Relaxed structures from a DFT study of ZrCp(NMe2)3 adsorbed on amorphous InGaZnO4 with 6.9 OH per nm²

They can include metastable forms and reference structures, such as a clean host or a free molecule. Learned potentials proposed many of the starting structures, and made any amorphous part.

A slab (C11Ga12H37In12N3O55Zn12Zr), relaxed in r2SCAN+rVV10 with the first 49 atoms held:
143
Lattice="10.829 0 0 0.3179 10.7511 0 0 0 36" pbc="T T F"
H 6.159 1.301 5.038
H 9.985 6.903 5
O 6.706 1.677 5.732
H 1.831 8.44 5.737
O 10.09 6.826 5.95
O 8.868 9.608 6.05
H 6.772 5.285 6.134
O 2.513 8.651 6.381
H 3.297 10.146 6.561
Zn 3.717 7.121 6.902
Zn 6.086 3.032 7.03
O 6.423 4.947 6.963
O 2.601 5.678 7.016
In 7.698 0.346 7.124
Zn 0.766 6.134 7.088
Ga 9.493 8.29 7.071
O 3.888 10.652 7.162
O 5.386 7.717 7.442
O 4.489 2.702 8.114
O 0.259 7.92 8.051
O 1.716 3.176 8.243
Zn 1.709 9.127 8.236
Ga 4.83 9.322 8.173
O 7.258 2.042 8.269
In 2.622 1.39 8.402
H 9.552 5.044 8.396
O 10.501 5.272 8.447
O 8.415 7.617 8.45
O 6.345 10.305 8.376
In 3.377 4.463 8.578
In 6.727 6.307 8.645
O 9.246 10.389 8.787
O 0.994 0.127 8.881
O 3.435 8.629 9.243
In 5.629 1.426 9.6
O 8.09 4.944 9.619
O 4.987 5.459 9.582
Ga 10.218 0.599 9.681
O 9.913 2.411 9.734
Zn 8.079 2.971 9.749
In 10.23 7.105 9.838
In 7.68 9.351 9.783
In 0.573 3.853 9.89
O 3.678 0.929 10.12
O 2.184 5.177 10.183
Zn 4.381 7.154 10.381
O 6.287 7.765 10.385
O 6.467 2.804 10.964
Zn 2.419 8.977 10.968
O 0.553 8.512 10.886
O 6.592 0.078 10.974
O 1.537 2.358 11.127
O 10.405 5.553 11.213
Zn 5.672 4.565 11.29
Ga 8.684 4.994 11.424
O 9.98 0.351 11.533
O 8.746 8.319 11.498
Ga 2.891 1.18 11.862
O 3.303 7.323 11.903
Ga 7.081 7.53 12.062
Ga 10.275 9.349 12.094
O 8.931 3.33 12.188
O 7.19 5.711 12.223
In 2.31 5.426 12.28
O 3.045 10.1 12.326
In 10.777 2.199 12.498
In 6.549 1.28 12.598
O 4.251 4.591 12.615
O 4.463 1.629 12.859
O 6.002 8.389 13.247
Zn 4.086 8.616 13.16
O 1.637 1.322 13.467
O 0.988 4.054 13.526
Ga 4.658 3.234 13.766
O 1.38 6.544 13.87
O 10.745 9.57 13.867
O 6.596 3.011 14.004
Ga 8.42 3.395 13.98
O 7.727 10.733 14.029
Zn 1.851 10.3 14.221
H 1.854 7.278 14.313
O 9.665 2.091 14.42
O 9.133 4.948 14.631
Ga 6.892 9.209 14.648
Zn 9.195 0.294 14.716
O 2.894 8.709 14.743
Ga 0.222 5.333 14.772
In 1.79 2.609 15.08
O 8.125 7.955 15.152
O 3.745 3.234 15.319
H 6.521 4.53 15.276
Zn 10.154 8.431 15.339
H 3.393 8.842 15.559
H 5.22 10.503 15.666
Ga 8.458 6.257 15.837
H 4.302 6.616 15.84
O 5.605 9.647 15.878
O 1.528 0.712 16.037
O 6.816 5.077 16.024
O 10.363 6.674 15.955
H 6.109 1.438 16.224
O 0.884 4.169 16.223
O 9.974 10.129 16.401
H 0.72 0.528 16.534
H 4.772 3.195 16.534
H 7.313 2.636 16.669
H 0.178 3.955 16.838
C 4.288 6.563 16.919
C 6.435 2.097 17.031
H 9.267 10.065 17.048
H 2.992 4.806 17.271
N 5.354 3.037 17.413
H 5.556 8.279 17.502
C 3.613 5.588 17.684
N 8.123 6.278 17.84
C 4.987 7.414 17.804
H 4.076 1.404 17.866
H 6.716 1.485 17.888
H 7.636 8.331 17.919
H 9.092 4.402 18.02
Zr 6.081 5.174 18.008
H 10.161 5.805 18.162
C 4.406 2.349 18.311
H 9.331 7.955 18.292
C 9.17 5.419 18.423
C 8.294 7.617 18.416
H 3.529 2.975 18.468
H 7.799 3.024 19.018
C 3.888 5.836 19.051
C 4.741 6.963 19.125
H 4.875 2.152 19.276
H 9.072 5.362 19.512
H 8.066 7.613 19.49
N 6.499 4.438 19.914
H 3.525 5.254 19.884
C 7.396 3.299 19.994
H 5.136 7.413 20.025
H 6.881 2.412 20.395
H 8.253 3.499 20.653
C 6.032 4.742 21.25
H 5.37 5.604 21.26
H 5.488 3.889 21.687
H 6.875 4.957 21.924

A slab (C11Ga12H37In12N3O55Zn12Zr), relaxed in r2SCAN+rVV10 with the first 49 atoms held:
143
Lattice="10.829 0 0 0.3179 10.7511 0 0 0 36" pbc="T T F"
H 6.159 1.301 5.038
H 9.985 6.903 5
O 6.706 1.677 5.732
H 1.831 8.44 5.737
O 10.09 6.826 5.95
O 8.868 9.608 6.05
H 6.772 5.285 6.134
O 2.513 8.651 6.381
H 3.297 10.146 6.561
Zn 3.717 7.121 6.902
Zn 6.086 3.032 7.03
O 6.423 4.947 6.963
O 2.601 5.678 7.016
In 7.698 0.346 7.124
Zn 0.766 6.134 7.088
Ga 9.493 8.29 7.071
O 3.888 10.652 7.162
O 5.386 7.717 7.442
O 4.489 2.702 8.114
O 0.259 7.92 8.051
O 1.716 3.176 8.243
Zn 1.709 9.127 8.236
Ga 4.83 9.322 8.173
O 7.258 2.042 8.269
In 2.622 1.39 8.402
H 9.552 5.044 8.396
O 10.501 5.272 8.447
O 8.415 7.617 8.45
O 6.345 10.305 8.376
In 3.377 4.463 8.578
In 6.727 6.307 8.645
O 9.246 10.389 8.787
O 0.994 0.127 8.881
O 3.435 8.629 9.243
In 5.629 1.426 9.6
O 8.09 4.944 9.619
O 4.987 5.459 9.582
Ga 10.218 0.599 9.681
O 9.913 2.411 9.734
Zn 8.079 2.971 9.749
In 10.23 7.105 9.838
In 7.68 9.351 9.783
In 0.573 3.853 9.89
O 3.678 0.929 10.12
O 2.184 5.177 10.183
Zn 4.381 7.154 10.381
O 6.287 7.765 10.385
O 6.467 2.804 10.964
Zn 2.419 8.977 10.968
O 0.553 8.509 10.895
O 6.587 0.073 10.969
O 1.543 2.355 11.109
O 10.397 5.543 11.207
Zn 5.667 4.566 11.295
Ga 8.68 4.979 11.437
O 9.965 0.348 11.529
O 8.75 8.313 11.496
Ga 2.901 1.19 11.866
O 3.313 7.32 11.909
Ga 7.086 7.524 12.058
Ga 10.271 9.347 12.102
O 8.898 3.304 12.2
O 7.175 5.704 12.208
In 2.327 5.418 12.283
O 3.057 10.107 12.314
In 10.757 2.202 12.447
In 6.586 1.277 12.588
O 4.268 4.583 12.669
O 4.482 1.632 12.862
Zn 4.108 8.627 13.155
O 6.026 8.379 13.258
O 1.62 1.329 13.446
O 0.961 4.07 13.484
Ga 4.741 3.216 13.776
O 1.43 6.55 13.889
O 10.761 9.588 13.867
O 6.623 2.943 14.027
Ga 8.421 3.422 14.019
O 7.795 10.73 13.995
Zn 1.866 10.297 14.193
H 1.9 7.281 14.334
O 9.732 2.149 14.441
O 9.132 5.047 14.475
Ga 6.905 9.248 14.64
Zn 9.228 0.348 14.726
Ga 0.234 5.357 14.752
O 2.959 8.766 14.765
In 1.546 2.583 15.077
O 8.153 8.02 15.185
O 3.637 3.131 15.261
Zn 10.178 8.498 15.379
H 3.57 9.049 15.465
H 5.125 6.285 15.648
H 5.404 10.703 15.669
Ga 8.56 6.304 15.752
O 5.542 9.753 15.756
O 1.442 0.693 16.018
O 10.385 6.715 15.958
H 4.033 3.099 16.202
O 0.803 4.191 16.178
H 3.633 7.047 16.246
H 3.816 5.293 16.264
C 4.352 6.241 16.431
O 10.012 10.186 16.413
H 0.64 0.47 16.514
H 6.016 1.839 16.529
H 1.327 4.538 16.944
O 7.626 5.399 16.977
H 6.589 3.405 17.123
H 9.325 10.153 17.084
H 6.767 5.753 17.255
H 6.239 7.894 17.312
H 3.715 1.012 17.379
C 5.994 2.528 17.387
N 4.626 2.906 17.727
N 4.926 6.303 17.773
H 0.645 6.542 18.016
H 2.334 7.041 18.096
C 5.499 7.6 18.065
H 4.735 8.389 18.061
C 3.869 1.745 18.182
H 6.483 2.013 18.227
H 2.864 2.036 18.511
N 1.997 5.007 18.592
C 1.579 6.414 18.576
Zr 4.082 4.702 18.727
H 10.854 4.268 18.781
H 4.371 1.234 19.016
H 5.992 7.587 19.037
H 1.282 3.162 19.336
C 0.995 4.215 19.292
H 1.426 6.792 19.599
H 6.827 5.473 20.108
H 0.844 4.569 20.323
H 6.108 2.911 20.377
C 5.871 5.12 20.467
C 5.49 3.768 20.598
C 4.762 5.923 20.838
H 4.726 7.002 20.836
C 4.144 3.733 21.039
H 3.558 2.843 21.217
C 3.7 5.067 21.198
H 2.716 5.375 21.518

A slab (C11Ga12H37In12N3O55Zn12Zr), relaxed in r2SCAN+rVV10 with the first 49 atoms held:
143
Lattice="10.829 0 0 0.3179 10.7511 0 0 0 36" pbc="T T F"
H 6.159 1.301 5.038
H 9.985 6.903 5
O 6.706 1.677 5.732
H 1.831 8.44 5.737
O 10.09 6.826 5.95
O 8.868 9.608 6.05
H 6.772 5.285 6.134
O 2.513 8.651 6.381
H 3.297 10.146 6.561
Zn 3.717 7.121 6.902
Zn 6.086 3.032 7.03
O 6.423 4.947 6.963
O 2.601 5.678 7.016
In 7.698 0.346 7.124
Zn 0.766 6.134 7.088
Ga 9.493 8.29 7.071
O 3.888 10.652 7.162
O 5.386 7.717 7.442
O 4.489 2.702 8.114
O 0.259 7.92 8.051
O 1.716 3.176 8.243
Zn 1.709 9.127 8.236
Ga 4.83 9.322 8.173
O 7.258 2.042 8.269
In 2.622 1.39 8.402
H 9.552 5.044 8.396
O 10.501 5.272 8.447
O 8.415 7.617 8.45
O 6.345 10.305 8.376
In 3.377 4.463 8.578
In 6.727 6.307 8.645
O 9.246 10.389 8.787
O 0.994 0.127 8.881
O 3.435 8.629 9.243
In 5.629 1.426 9.6
O 8.09 4.944 9.619
O 4.987 5.459 9.582
Ga 10.218 0.599 9.681
O 9.913 2.411 9.734
Zn 8.079 2.971 9.749
In 10.23 7.105 9.838
In 7.68 9.351 9.783
In 0.573 3.853 9.89
O 3.678 0.929 10.12
O 2.184 5.177 10.183
Zn 4.381 7.154 10.381
O 6.287 7.765 10.385
O 6.467 2.804 10.964
Zn 2.419 8.977 10.968
O 0.569 8.499 10.877
O 6.613 0.093 10.961
O 1.531 2.362 11.113
O 10.363 5.495 11.201
Zn 5.674 4.567 11.28
O 9.989 0.348 11.531
Ga 8.664 4.892 11.511
O 8.777 8.305 11.469
Ga 2.913 1.195 11.857
O 3.361 7.324 11.937
Ga 7.117 7.526 12.044
Ga 10.293 9.341 12.089
In 2.333 5.435 12.258
O 7.17 5.706 12.255
O 3.068 10.107 12.302
O 8.861 3.265 12.394
In 10.75 2.232 12.461
In 6.702 1.348 12.555
O 4.238 4.512 12.6
O 4.512 1.55 12.858
Zn 4.17 8.673 13.139
O 6.087 8.44 13.234
O 1.674 1.37 13.435
O 1.078 4.111 13.528
Ga 4.71 3.146 13.718
O 1.247 6.697 13.669
O 10.871 9.589 13.828
O 7.651 0.008 13.874
O 6.582 2.996 13.95
H 1.775 7.396 14.102
Zn 1.938 10.346 14.154
Ga 8.427 3.364 14.389
O 9.921 2.139 14.513
H 6.675 5.402 14.472
O 9.28 5.02 14.562
H 4.72 5.544 14.572
Ga 7.067 9.299 14.558
Zn 9.403 0.314 14.655
Ga 0.303 5.428 14.712
O 2.932 8.773 14.703
O 8.377 8.093 14.974
In 1.538 2.592 15.085
H 3.24 6.278 15.144
H 4.768 7.17 15.225
O 3.705 3.098 15.307
C 4.311 6.18 15.348
O 6.859 5.584 15.406
Zn 10.356 8.489 15.354
H 3.389 8.866 15.546
H 5.391 10.557 15.613
Ga 8.6 6.396 15.69
H 3.762 3.917 15.842
O 5.833 9.732 15.839
H 7.682 1.049 15.919
O 1.539 0.729 16.046
O 10.486 6.726 16.004
O 1.186 4.395 16.141
H 6.161 1.82 16.239
N 7.824 3.119 16.446
O 10.171 10.188 16.392
H 0.729 0.46 16.507
C 7.203 1.788 16.564
N 4.506 5.68 16.706
H 9.729 2.295 16.894
H 9.63 4.052 16.97
H 0.823 4.537 17.018
H 6.303 7.677 17
H 9.468 10.162 17.046
H 2.533 6.335 17.139
C 9.089 3.132 17.196
Zr 6.335 4.736 17.276
H 3.803 7.522 17.447
C 3.558 6.45 17.514
H 7.237 1.399 17.585
N 7.867 6.364 17.627
H 7.718 8.492 17.651
C 7.078 7.609 17.762
H 8.955 3.074 18.281
H 5.017 1.981 18.362
H 9.683 7.145 18.365
H 3.566 6.192 18.566
C 8.932 6.396 18.634
H 3.551 4.156 18.728
H 9.436 5.432 18.703
C 5.361 2.897 18.818
H 6.606 7.659 18.751
C 4.58 4.05 19.026
C 6.651 3.151 19.333
H 7.465 2.449 19.368
C 5.396 5.032 19.632
H 8.527 6.651 19.619
C 6.679 4.466 19.824
H 5.101 6.028 19.923
H 7.518 4.944 20.301

A slab (C11Ga12H37In12N3O55Zn12Zr), relaxed in r2SCAN+rVV10 with the first 49 atoms held:
143
Lattice="10.829 0 0 0.3179 10.7511 0 0 0 36" pbc="T T F"
H 6.159 1.301 5.038
H 9.985 6.903 5
O 6.706 1.677 5.732
H 1.831 8.44 5.737
O 10.09 6.826 5.95
O 8.868 9.608 6.05
H 6.772 5.285 6.134
O 2.513 8.651 6.381
H 3.297 10.146 6.561
Zn 3.717 7.121 6.902
Zn 6.086 3.032 7.03
O 6.423 4.947 6.963
O 2.601 5.678 7.016
In 7.698 0.346 7.124
Zn 0.766 6.134 7.088
Ga 9.493 8.29 7.071
O 3.888 10.652 7.162
O 5.386 7.717 7.442
O 4.489 2.702 8.114
O 0.259 7.92 8.051
O 1.716 3.176 8.243
Zn 1.709 9.127 8.236
Ga 4.83 9.322 8.173
O 7.258 2.042 8.269
In 2.622 1.39 8.402
H 9.552 5.044 8.396
O 10.501 5.272 8.447
O 8.415 7.617 8.45
O 6.345 10.305 8.376
In 3.377 4.463 8.578
In 6.727 6.307 8.645
O 9.246 10.389 8.787
O 0.994 0.127 8.881
O 3.435 8.629 9.243
In 5.629 1.426 9.6
O 8.09 4.944 9.619
O 4.987 5.459 9.582
Ga 10.218 0.599 9.681
O 9.913 2.411 9.734
Zn 8.079 2.971 9.749
In 10.23 7.105 9.838
In 7.68 9.351 9.783
In 0.573 3.853 9.89
O 3.678 0.929 10.12
O 2.184 5.177 10.183
Zn 4.381 7.154 10.381
O 6.287 7.765 10.385
O 6.467 2.804 10.964
Zn 2.419 8.977 10.968
O 0.568 8.504 10.874
O 6.578 0.068 10.979
O 1.534 2.37 11.146
O 10.4 5.551 11.214
Zn 5.662 4.553 11.299
Ga 8.676 4.99 11.431
O 9.979 0.353 11.528
O 8.762 8.328 11.455
Ga 2.897 1.209 11.86
O 3.319 7.323 11.922
Ga 7.113 7.546 12.075
Ga 10.286 9.346 12.073
O 8.927 3.337 12.207
O 7.183 5.723 12.23
In 2.319 5.408 12.272
O 3.032 10.121 12.316
In 10.765 2.201 12.508
In 6.531 1.264 12.601
O 4.227 4.521 12.602
O 4.447 1.617 12.878
Zn 4.12 8.663 13.117
O 6.021 8.454 13.246
O 1.628 1.347 13.498
O 1.001 4.061 13.542
Ga 4.68 3.209 13.819
O 10.841 9.588 13.813
O 1.392 6.555 13.873
O 6.589 2.959 13.96
Ga 8.38 3.355 14.003
O 7.428 0.017 14.071
Zn 1.885 10.309 14.147
H 1.875 7.301 14.275
O 9.674 2.085 14.41
O 8.423 7.894 14.531
O 9.136 4.896 14.643
H 4.069 6.087 14.566
Ga 7.082 9.159 14.586
Zn 9.24 0.288 14.743
O 2.963 8.775 14.745
Ga 0.267 5.309 14.79
H 5.707 5.474 14.847
In 1.835 2.624 15.102
C 4.915 6.101 15.257
H 5.28 7.119 15.339
Zn 10.325 8.433 15.284
O 3.772 3.237 15.374
Ga 8.582 6.374 15.562
H 3.452 8.889 15.566
O 10.388 6.668 15.984
O 1.391 0.771 16.099
O 1.027 4.26 16.23
O 6.221 9.002 16.214
H 7.95 1.752 16.259
H 4.008 4.712 16.34
H 6.226 2.039 16.42
H 2.702 6.758 16.407
O 9.919 10.028 16.375
N 4.483 5.609 16.579
H 6.841 7.273 16.742
H 10.729 10.457 16.692
H 1.969 0.585 16.846
O 7.208 6.361 16.784
H 6.504 9.706 16.807
C 7.175 2.111 16.947
H 9.502 3.196 16.961
H 0.419 4.167 16.97
C 3.501 6.563 17.129
N 7.459 3.478 17.343
H 4.009 7.506 17.352
H 7.182 1.417 17.805
H 4.656 1.974 17.849
C 8.851 3.577 17.762
H 2.947 3.979 18.023
H 9.124 4.612 17.987
H 3.05 6.181 18.039
Zr 6.127 4.859 18.142
C 4.676 2.736 18.61
H 9.059 2.969 18.658
C 3.77 3.804 18.699
H 6.509 7.797 18.787
H 8.232 7.791 19.175
N 7.23 5.947 19.508
C 7.252 7.393 19.481
C 5.602 2.857 19.679
C 4.142 4.609 19.802
H 6.424 2.188 19.886
H 3.645 5.505 20.146
C 5.256 4 20.422
H 9.072 5.767 20.503
H 7.016 7.81 20.472
H 8.039 4.341 20.593
C 8.027 5.433 20.593
H 5.764 4.369 21.297
H 7.666 5.77 21.58

A slab (C11Ga12H37In12N3O55Zn12Zr), relaxed in r2SCAN+rVV10 with the first 49 atoms held:
143
Lattice="10.829 0 0 0.3179 10.7511 0 0 0 36" pbc="T T F"
H 6.159 1.301 5.038
H 9.985 6.903 5
O 6.706 1.677 5.732
H 1.831 8.44 5.737
O 10.09 6.826 5.95
O 8.868 9.608 6.05
H 6.772 5.285 6.134
O 2.513 8.651 6.381
H 3.297 10.146 6.561
Zn 3.717 7.121 6.902
Zn 6.086 3.032 7.03
O 6.423 4.947 6.963
O 2.601 5.678 7.016
In 7.698 0.346 7.124
Zn 0.766 6.134 7.088
Ga 9.493 8.29 7.071
O 3.888 10.652 7.162
O 5.386 7.717 7.442
O 4.489 2.702 8.114
O 0.259 7.92 8.051
O 1.716 3.176 8.243
Zn 1.709 9.127 8.236
Ga 4.83 9.322 8.173
O 7.258 2.042 8.269
In 2.622 1.39 8.402
H 9.552 5.044 8.396
O 10.501 5.272 8.447
O 8.415 7.617 8.45
O 6.345 10.305 8.376
In 3.377 4.463 8.578
In 6.727 6.307 8.645
O 9.246 10.389 8.787
O 0.994 0.127 8.881
O 3.435 8.629 9.243
In 5.629 1.426 9.6
O 8.09 4.944 9.619
O 4.987 5.459 9.582
Ga 10.218 0.599 9.681
O 9.913 2.411 9.734
Zn 8.079 2.971 9.749
In 10.23 7.105 9.838
In 7.68 9.351 9.783
In 0.573 3.853 9.89
O 3.678 0.929 10.12
O 2.184 5.177 10.183
Zn 4.381 7.154 10.381
O 6.287 7.765 10.385
O 6.467 2.804 10.964
Zn 2.419 8.977 10.968
O 0.563 8.508 10.875
O 6.587 0.074 10.982
O 1.537 2.371 11.149
O 10.403 5.552 11.21
Zn 5.658 4.553 11.287
Ga 8.678 5 11.425
O 9.983 0.347 11.528
O 8.757 8.318 11.474
Ga 2.902 1.21 11.861
O 3.325 7.329 11.927
Ga 7.101 7.527 12.063
Ga 10.284 9.341 12.088
O 8.923 3.342 12.188
O 7.169 5.708 12.212
In 2.307 5.42 12.271
O 3.036 10.123 12.312
In 10.76 2.196 12.5
In 6.554 1.264 12.614
O 4.227 4.535 12.597
O 4.463 1.625 12.871
Zn 4.128 8.671 13.128
O 6.037 8.434 13.243
O 1.624 1.341 13.499
O 0.973 4.081 13.53
Ga 4.697 3.22 13.801
O 1.319 6.601 13.818
O 10.812 9.567 13.835
O 6.608 2.955 14.021
Ga 8.4 3.411 13.981
Zn 1.858 10.294 14.121
O 7.767 10.746 14.066
H 1.804 7.325 14.252
O 9.667 2.108 14.393
O 9.085 4.998 14.605
H 3.957 6.136 14.57
Ga 7.087 9.139 14.596
Zn 9.236 0.316 14.771
Ga 0.207 5.364 14.754
H 5.647 5.676 14.804
O 8.369 7.856 14.821
O 2.966 8.802 14.753
In 1.827 2.654 15.076
O 3.769 3.267 15.342
C 4.805 6.209 15.253
Zn 10.234 8.438 15.345
H 5.074 7.251 15.376
H 3.494 8.98 15.539
Ga 8.574 6.269 15.921
O 1.39 0.847 16.141
O 10.421 6.669 16.06
O 5.966 9.2 16.079
O 1.075 4.331 16.159
H 4.046 4.687 16.273
O 9.989 10.1 16.404
H 2.516 6.529 16.525
H 8.116 2.907 16.633
H 9.749 3.538 16.553
N 4.441 5.617 16.555
H 6.141 9.99 16.601
H 10.834 10.518 16.642
H 6.616 7.664 16.682
H 2.02 0.669 16.847
H 5.477 2.371 16.878
O 6.992 6.784 16.915
H 0.672 4.385 17.028
C 8.863 3.487 17.184
C 3.379 6.426 17.188
H 3.769 7.419 17.42
N 8.35 4.816 17.525
C 5.449 2.782 17.879
H 3.393 3.613 17.945
H 9.135 2.913 18.078
Zr 6.162 5.219 18.081
H 3.05 5.955 18.116
H 10.218 5.45 18.346
H 5.743 8.223 18.283
C 4.339 3.458 18.441
C 9.159 5.373 18.624
H 7.431 2.297 18.756
C 6.474 2.778 18.849
H 8.825 6.384 18.87
C 5.958 8.016 19.326
H 9.083 4.75 19.527
N 5.975 6.585 19.635
H 6.915 8.497 19.577
C 4.69 3.897 19.732
H 5.177 8.512 19.919
C 6.019 3.478 19.983
H 4.061 4.463 20.402
H 6.587 3.626 20.888
C 5.901 6.472 21.081
H 5.954 5.445 21.424
H 4.97 6.913 21.466
H 6.728 7.022 21.552

A slab (C11Ga12H37In12N3O55Zn12Zr), relaxed in r2SCAN+rVV10 with the first 49 atoms held:
143
Lattice="10.829 0 0 0.3179 10.7511 0 0 0 36" pbc="T T F"
H 6.159 1.301 5.038
H 9.985 6.903 5
O 6.706 1.677 5.732
H 1.831 8.44 5.737
O 10.09 6.826 5.95
O 8.868 9.608 6.05
H 6.772 5.285 6.134
O 2.513 8.651 6.381
H 3.297 10.146 6.561
Zn 3.717 7.121 6.902
Zn 6.086 3.032 7.03
O 6.423 4.947 6.963
O 2.601 5.678 7.016
In 7.698 0.346 7.124
Zn 0.766 6.134 7.088
Ga 9.493 8.29 7.071
O 3.888 10.652 7.162
O 5.386 7.717 7.442
O 4.489 2.702 8.114
O 0.259 7.92 8.051
O 1.716 3.176 8.243
Zn 1.709 9.127 8.236
Ga 4.83 9.322 8.173
O 7.258 2.042 8.269
In 2.622 1.39 8.402
H 9.552 5.044 8.396
O 10.501 5.272 8.447
O 8.415 7.617 8.45
O 6.345 10.305 8.376
In 3.377 4.463 8.578
In 6.727 6.307 8.645
O 9.246 10.389 8.787
O 0.994 0.127 8.881
O 3.435 8.629 9.243
In 5.629 1.426 9.6
O 8.09 4.944 9.619
O 4.987 5.459 9.582
Ga 10.218 0.599 9.681
O 9.913 2.411 9.734
Zn 8.079 2.971 9.749
In 10.23 7.105 9.838
In 7.68 9.351 9.783
In 0.573 3.853 9.89
O 3.678 0.929 10.12
O 2.184 5.177 10.183
Zn 4.381 7.154 10.381
O 6.287 7.765 10.385
O 6.467 2.804 10.964
Zn 2.419 8.977 10.968
O 0.567 8.505 10.879
O 6.585 0.074 10.976
O 1.536 2.353 11.111
O 10.399 5.546 11.213
Zn 5.669 4.571 11.291
Ga 8.678 4.984 11.433
O 8.767 8.322 11.444
O 9.955 0.347 11.521
Ga 2.894 1.191 11.858
O 3.292 7.312 11.902
Ga 7.12 7.539 12.08
Ga 10.281 9.342 12.074
O 8.903 3.313 12.197
O 7.181 5.714 12.215
In 2.299 5.417 12.285
O 3.06 10.102 12.324
In 10.749 2.188 12.448
In 6.532 1.259 12.601
O 4.253 4.595 12.648
O 4.449 1.651 12.869
Zn 4.105 8.6 13.138
O 6.008 8.458 13.207
O 1.623 1.323 13.441
O 0.939 4.053 13.501
Ga 4.722 3.244 13.77
O 10.829 9.618 13.814
O 1.393 6.531 13.909
O 6.594 2.936 14.018
Ga 8.398 3.356 14.002
O 7.402 0.033 14.088
Zn 1.916 10.288 14.176
H 1.914 7.235 14.345
O 9.707 2.084 14.412
O 8.4 7.914 14.472
O 9.1 4.925 14.595
Ga 7.04 9.156 14.57
Zn 9.223 0.288 14.717
Ga 0.215 5.303 14.796
O 2.954 8.7 14.75
In 1.574 2.555 15.07
Zn 10.322 8.403 15.21
O 3.619 3.216 15.255
Ga 8.518 6.397 15.544
H 3.455 8.82 15.564
O 1.491 0.66 16.03
O 10.346 6.681 15.959
O 6.089 9.046 16.13
H 3.987 3.177 16.206
O 0.757 4.103 16.175
O 9.997 10.033 16.34
H 4.446 6.525 16.43
H 0.671 0.428 16.49
H 6.283 2.779 16.499
H 6.05 9.884 16.599
H 3.251 5.272 16.722
O 7.172 6.268 16.723
H 6.728 7.13 16.742
H 4.589 1.021 16.872
H 2.776 6.956 16.918
H 9.339 9.944 17.034
H 1.101 4.292 17.092
C 3.606 6.252 17.082
H 6.136 4.326 17.346
C 5.968 3.25 17.442
N 4.562 2.951 17.727
C 4.361 1.513 17.831
H 3.319 1.265 18.049
H 6.629 2.867 18.235
H 10.709 2.858 18.45
H 5.364 7.8 18.36
H 10.507 5.348 18.526
N 4.003 6.2 18.484
H 5.003 1.062 18.605
N 1.458 4.225 18.787
H 1.42 2.114 18.867
H 1.118 6.301 18.883
H 3.738 8.248 18.886
Zr 3.554 4.311 19.034
C 4.508 7.464 18.956
C 0.775 2.974 19.078
C 0.606 5.365 19.112
H 4.821 7.387 19.997
H 0.456 2.913 20.13
H 0.331 5.37 20.178
H 5.853 2.658 20.475
C 5.052 3.303 20.804
H 6 5.314 20.795
H 3.346 1.889 21.049
C 5.13 4.701 20.978
C 3.729 2.898 21.105
C 3.856 5.161 21.399
C 2.994 4.047 21.484
H 3.585 6.185 21.605
H 1.952 4.069 21.767
